Relaxed structures: F-43m CdSe(111)A on R-3m Sb2Te2Se(0001)

4 cells of CdSe(111)A on 4 of Sb2Te2Se(0001), with [1-10] along [1-210]; the film is strained by −2.8% and −2.8% in the plane and +2.5% along its normal. The learned potential PET-MAD placed the film on the substrate, for up to three pairs of terminations. DFT then relaxed up to 6 Å on each side of the interface, with the rest of the substrate held and the rest of the film rigid, and the same atoms of each slab alone.

The interface (28 Cd, 24 Sb, 40 Se and 24 Te atoms), relaxed in r2SCAN+rVV10:
116
Lattice="8.3982 0 0 -4.1991 7.273 0 0 0 67.2" pbc="T T F"
Te -2.095 3.635 6.811
Te 2.104 3.635 6.811
Te -4.194 7.272 6.811
Te 0.005 7.272 6.811
Sb 2.103 1.214 8.534
Sb 6.302 1.214 8.534
Sb 0.004 4.85 8.534
Sb 4.203 4.85 8.534
Se 0.006 2.427 10.331
Se 4.205 2.427 10.331
Se -2.094 6.063 10.331
Se 2.105 6.063 10.331
Sb 0 0 12.125
Sb 4.199 0 12.125
Sb -2.1 3.636 12.125
Sb 2.099 3.636 12.125
Te 2.099 1.212 13.859
Te 6.299 1.212 13.859
Te 0 4.849 13.859
Te 4.199 4.849 13.859
Te 0 2.424 16.968
Te 4.199 2.424 16.968
Te -2.1 6.061 16.968
Te 2.099 6.061 16.968
Sb 0 0 18.702
Sb 4.199 0 18.702
Sb -2.099 3.636 18.702
Sb 2.099 3.636 18.702
Se 2.099 1.212 20.484
Se 6.299 1.212 20.484
Se 0 4.849 20.484
Se 4.199 4.849 20.484
Sb 0 2.424 22.265
Sb 4.199 2.424 22.265
Sb -2.1 6.061 22.265
Sb 2.099 6.061 22.265
Te 0 0 24
Te 4.199 0 24
Te -2.099 3.636 24
Te 2.099 3.636 24
Te 2.099 1.212 27.108
Te 6.299 1.212 27.108
Te 0 4.849 27.108
Te 4.199 4.849 27.108
Sb 0 2.424 28.843
Sb 4.199 2.424 28.843
Sb -2.1 6.061 28.843
Sb 2.099 6.061 28.843
Se 4.19 0.006 30.638
Se 8.391 0.007 30.634
Se 2.09 3.64 30.635
Se 6.291 3.641 30.614
Sb 2.1 1.21 32.386
Sb 6.298 1.177 32.433
Sb 0.03 4.864 32.433
Sb 4.176 4.86 32.432
Te -0.012 2.431 34.132
Te 4.179 2.431 34.134
Te -2.115 6.074 34.133
Te 2.087 6.067 34.21
Cd -0.152 2.547 37.353
Cd 4.383 2.566 37.355
Cd -2.101 5.888 37.355
Se 6.309 0.913 37.538
Se 0.292 5.041 37.539
Se 3.895 5.059 37.54
Se 2.115 1.24 37.614
Cd 6.306 1.218 40.176
Cd 0.027 4.888 40.177
Cd 4.181 4.892 40.177
Cd 2.11 1.239 40.273
Se -0.001 0.028 41.208
Se 4.215 0.024 41.208
Se -2.098 3.668 41.151
Se 2.103 3.673 41.208
Cd 0.012 0.028 43.829
Cd 4.211 0.028 43.829
Cd -2.087 3.664 43.829
Cd 2.112 3.664 43.829
Se 0.012 2.452 44.811
Se 4.211 2.452 44.811
Se -2.087 6.089 44.811
Se 2.112 6.089 44.811
Cd 0.012 2.452 47.445
Cd 4.212 2.452 47.445
Cd -2.087 6.088 47.445
Cd 2.112 6.088 47.445
Se 2.112 1.24 48.427
Se 6.311 1.24 48.427
Se 0.012 4.876 48.427
Se 4.211 4.876 48.427
Cd 2.112 1.24 51.061
Cd 6.311 1.24 51.061
Cd 0.012 4.876 51.061
Cd 4.212 4.876 51.061
Se 0.012 0.028 52.042
Se 4.211 0.028 52.042
Se -2.087 3.664 52.042
Se 2.112 3.664 52.042
Cd 0.012 0.028 54.677
Cd 4.211 0.028 54.677
Cd -2.087 3.664 54.677
Cd 2.112 3.664 54.677
Se 0.014 2.453 55.627
Se 4.211 2.456 55.582
Se 2.107 6.089 55.617
Se -2.082 6.083 55.761
Cd 4.392 2.407 58.181
Cd 1.996 6.277 58.238
Cd -0.131 2.302 58.257
Cd -2.018 6.023 58.452
Se 2.156 1.275 59.245
Se 4.128 4.894 59.221
Se 0.094 4.769 59.395
Se 6.273 1.245 59.482
Cd 2.209 3.602 60.382

The strained slab of F-43m CdSe(111)A alone (28 Cd and 28 Se atoms), relaxed in r2SCAN+rVV10:
56
Lattice="8.3982 0 0 -4.1991 7.273 0 0 0 36" pbc="T T F"
Cd -0.158 2.566 6.548
Cd 4.392 2.586 6.548
Cd -2.105 5.888 6.549
Se 6.311 0.934 6.606
Se 2.116 1.252 6.636
Se 0.287 5.054 6.611
Se 3.893 5.072 6.614
Cd 6.309 1.215 9.246
Cd 2.112 1.249 9.301
Cd 0.034 4.902 9.25
Cd 4.176 4.904 9.252
Se -2.096 3.674 10.222
Se 0.01 0.042 10.278
Se 4.207 0.039 10.279
Se 2.103 3.672 10.279
Cd 0.011 0.032 12.898
Cd 4.21 0.032 12.898
Cd -2.089 3.668 12.898
Cd 2.11 3.668 12.898
Se 0.011 2.456 13.879
Se 4.21 2.456 13.879
Se -2.089 6.093 13.879
Se 2.11 6.093 13.879
Cd 0.011 2.456 16.514
Cd 4.21 2.456 16.514
Cd -2.089 6.093 16.514
Cd 2.11 6.093 16.514
Se 2.11 1.244 17.495
Se 6.309 1.244 17.495
Se 0.011 4.881 17.495
Se 4.21 4.881 17.495
Cd 2.11 1.244 20.129
Cd 6.309 1.244 20.129
Cd 0.011 4.88 20.129
Cd 4.21 4.88 20.129
Se 0.011 0.032 21.111
Se 4.21 0.032 21.111
Se -2.089 3.668 21.111
Se 2.11 3.668 21.111
Cd 0.011 0.032 23.745
Cd 4.21 0.032 23.745
Cd -2.089 3.668 23.745
Cd 2.11 3.668 23.745
Se 0.012 2.457 24.695
Se 4.21 2.46 24.65
Se 2.105 6.093 24.685
Se -2.084 6.088 24.829
Cd 4.39 2.411 27.25
Cd -0.133 2.306 27.326
Cd 1.994 6.281 27.306
Cd -2.019 6.027 27.52
Se 2.155 1.28 28.313
Se 4.127 4.898 28.289
Se 0.093 4.773 28.464
Se 6.271 1.249 28.55
Cd 2.208 3.606 29.45

The interface (28 Cd, 24 Sb, 40 Se and 24 Te atoms), relaxed in r2SCAN+rVV10:
116
Lattice="8.3982 0 0 -4.1991 7.273 0 0 0 67.2" pbc="T T F"
Te -2.095 3.635 6.512
Te 2.104 3.635 6.512
Te -4.194 7.272 6.512
Te 0.005 7.272 6.512
Sb 2.103 1.214 8.235
Sb 6.302 1.214 8.235
Sb 0.004 4.85 8.235
Sb 4.203 4.85 8.235
Se 0.006 2.427 10.032
Se 4.205 2.427 10.032
Se -2.094 6.063 10.032
Se 2.105 6.063 10.032
Sb 0 0 11.825
Sb 4.199 0 11.825
Sb -2.1 3.636 11.825
Sb 2.099 3.636 11.825
Te 2.099 1.212 13.56
Te 6.299 1.212 13.56
Te 0 4.849 13.56
Te 4.199 4.849 13.56
Te 0 2.424 16.669
Te 4.199 2.424 16.669
Te -2.1 6.061 16.669
Te 2.099 6.061 16.669
Sb 0 0 18.403
Sb 4.199 0 18.403
Sb -2.099 3.636 18.403
Sb 2.099 3.636 18.403
Se 2.099 1.212 20.185
Se 6.299 1.212 20.185
Se 0 4.849 20.185
Se 4.199 4.849 20.185
Sb 0 2.424 21.966
Sb 4.199 2.424 21.966
Sb -2.1 6.061 21.966
Sb 2.099 6.061 21.966
Te 0 0 23.7
Te 4.199 0 23.7
Te -2.099 3.636 23.7
Te 2.099 3.636 23.7
Te 2.099 1.212 26.809
Te 6.299 1.212 26.809
Te 0 4.849 26.809
Te 4.199 4.849 26.809
Sb 0 2.424 28.544
Sb 4.199 2.424 28.544
Sb -2.1 6.061 28.544
Sb 2.099 6.061 28.544
Se 2.092 3.7 30.32
Se 0.044 7.248 30.312
Se 4.142 7.25 30.321
Se 6.29 3.641 30.375
Sb 2.101 1.211 32.089
Sb 6.306 1.187 32.128
Sb 4.198 4.849 32.145
Sb 0.024 4.854 32.129
Te 0.058 2.392 33.832
Te 4.119 2.384 33.842
Te -2.104 6.154 33.841
Te 2.089 6.066 33.911
Se -2.09 3.648 36.138
Cd -0.139 2.521 37.63
Cd 4.362 2.521 37.627
Cd -2.083 5.905 37.619
Se 2.112 1.227 38.355
Cd 2.122 6.06 38.63
Se 6.309 1.278 38.965
Se -0.043 4.832 38.968
Se 4.28 4.826 38.977
Cd 2.135 1.219 41.265
Cd 6.335 1.222 41.562
Cd 0.034 4.856 41.564
Cd 4.236 4.856 41.57
Se 0.033 0.009 42.474
Se 4.232 0.009 42.474
Se -2.067 3.646 42.474
Se 2.132 3.646 42.474
Cd 0.033 0.009 45.108
Cd 4.232 0.009 45.108
Cd -2.067 3.646 45.108
Cd 2.132 3.646 45.108
Se 0.033 2.434 46.089
Se 4.232 2.434 46.089
Se -2.067 6.07 46.089
Se 2.132 6.07 46.089
Cd 0.033 2.433 48.724
Cd 4.232 2.433 48.724
Cd -2.067 6.07 48.724
Cd 2.132 6.07 48.724
Se 2.132 1.222 49.705
Se 6.332 1.222 49.705
Se 0.033 4.858 49.705
Se 4.232 4.858 49.705
Cd 2.132 1.221 52.34
Cd 6.332 1.221 52.34
Cd 0.033 4.858 52.34
Cd 4.232 4.858 52.34
Se 0.033 0.009 53.321
Se 4.232 0.009 53.321
Se -2.067 3.646 53.321
Se 2.132 3.646 53.321
Cd 0.038 0.024 55.952
Cd 4.239 0.015 55.955
Cd -2.047 3.645 55.952
Cd 2.13 3.643 55.953
Se 0.04 2.437 56.901
Se -2.074 6.067 56.949
Se 4.241 2.455 56.952
Se 2.152 6.066 56.95
Cd 4.244 1.994 59.541
Cd 0.047 2.44 59.542
Cd -1.665 6.301 59.536
Cd 1.759 6.297 59.542
Se 2.088 1.258 60.706
Se 6.4 1.259 60.701
Se 0.043 4.799 60.705

The strained slab of F-43m CdSe(111)A alone (28 Cd and 28 Se atoms), relaxed in r2SCAN+rVV10:
56
Lattice="8.3982 0 0 -4.1991 7.273 0 0 0 38.4" pbc="T T F"
Se -2.053 3.663 6.849
Cd -0.151 2.571 8.453
Cd 4.439 2.574 8.46
Cd -2.052 5.859 8.457
Se 2.143 1.24 9.154
Cd 2.139 6.109 9.592
Se 6.343 1.33 9.841
Se -0.013 4.846 9.832
Se 4.297 4.852 9.828
Cd 2.141 1.222 12.056
Cd 6.34 1.224 12.435
Cd 0.039 4.853 12.428
Cd 4.244 4.854 12.424
Se 0.041 0.009 13.319
Se 4.24 0.009 13.319
Se -2.058 3.645 13.319
Se 2.141 3.645 13.319
Cd 0.041 0.009 15.953
Cd 4.24 0.009 15.953
Cd -2.058 3.645 15.953
Cd 2.141 3.645 15.953
Se 0.041 2.433 16.934
Se 4.24 2.433 16.934
Se -2.058 6.07 16.934
Se 2.141 6.07 16.934
Cd 0.041 2.433 19.569
Cd 4.24 2.433 19.569
Cd -2.058 6.069 19.569
Cd 2.141 6.069 19.569
Se 2.141 1.221 20.55
Se 6.34 1.221 20.55
Se 0.041 4.857 20.55
Se 4.24 4.857 20.55
Cd 2.141 1.221 23.184
Cd 6.34 1.221 23.184
Cd 0.041 4.857 23.184
Cd 4.24 4.857 23.184
Se 0.041 0.009 24.166
Se 4.24 0.009 24.166
Se -2.058 3.645 24.166
Se 2.141 3.645 24.166
Cd 0.047 0.024 26.797
Cd 4.248 0.014 26.799
Cd -2.039 3.644 26.797
Cd 2.138 3.643 26.798
Se 0.048 2.436 27.746
Se 4.249 2.455 27.797
Se -2.066 6.066 27.794
Se 2.161 6.065 27.795
Cd 4.252 1.993 30.386
Cd 0.055 2.44 30.387
Cd -1.656 6.3 30.381
Cd 1.767 6.297 30.387
Se 6.409 1.259 31.546
Se 2.096 1.258 31.55
Se 0.051 4.798 31.55
